Relaxed surfaces of BaAl4Rh4 (P4/mmm)

Miller indices refer to the conventional cell with roughly a = 4.2 Å, c = 8.3 Å. A slab's termination, or an adsorbate's site, needn't be the most stable one. Unless it was free, the lattice is the bulk crystal's, which may come from another functional.

A (001) slab with Ba beyond the crystal's formula (Al8Ba3Rh8), relaxed in r2SCAN:
19
Lattice="4.2304 0 0 0 4.2304 0 0 0 33.4443" pbc="T T F"
Ba 0 0 8.011
Al 2.115 2.115 9.564
Rh 2.115 0 10.827
Rh 0 2.115 10.827
Al 0 0 12.321
Al 2.115 2.115 12.313
Rh 2.115 0 13.802
Rh 0 2.115 13.802
Al 2.115 2.115 15.075
Ba 0 0 16.722
Al 2.115 2.115 18.37
Rh 2.115 0 19.642
Rh 0 2.115 19.642
Al 0 0 21.123
Al 2.115 2.115 21.131
Rh 2.115 0 22.618
Rh 0 2.115 22.618
Al 2.115 2.115 23.88
Ba 0 0 25.433

A (001) slab with Al4Ba4Rh2 beyond the crystal's formula (Al12Ba6Rh10), relaxed in r2SCAN:
28
Lattice="5.9827 0 0 0 5.9827 0 0 0 33.4443" pbc="T T F"
Ba 4.701 1.282 9.515
Ba 1.709 4.273 9.515
Rh 4.701 4.273 10.915
Al 0.158 2.833 12.324
Al 3.26 5.714 12.324
Al 3.273 2.846 12.481
Al 0.145 5.701 12.481
Rh 1.709 1.282 13.632
Rh 4.701 1.282 13.772
Rh 1.709 4.273 13.772
Rh 4.701 4.273 13.923
Al 0.242 2.749 15.091
Al 3.176 5.798 15.091
Ba 3.205 2.778 16.722
Ba 0.214 5.769 16.722
Al 0.185 2.806 18.353
Al 3.234 5.74 18.353
Rh 1.709 1.282 19.521
Rh 4.701 1.282 19.672
Rh 1.709 4.273 19.672
Rh 4.701 4.273 19.812
Al 3.137 2.709 20.964
Al 0.282 5.837 20.964
Al 0.269 2.722 21.12
Al 3.15 5.824 21.12
Rh 1.709 1.282 22.529
Ba 4.701 1.282 23.929
Ba 1.709 4.273 23.929
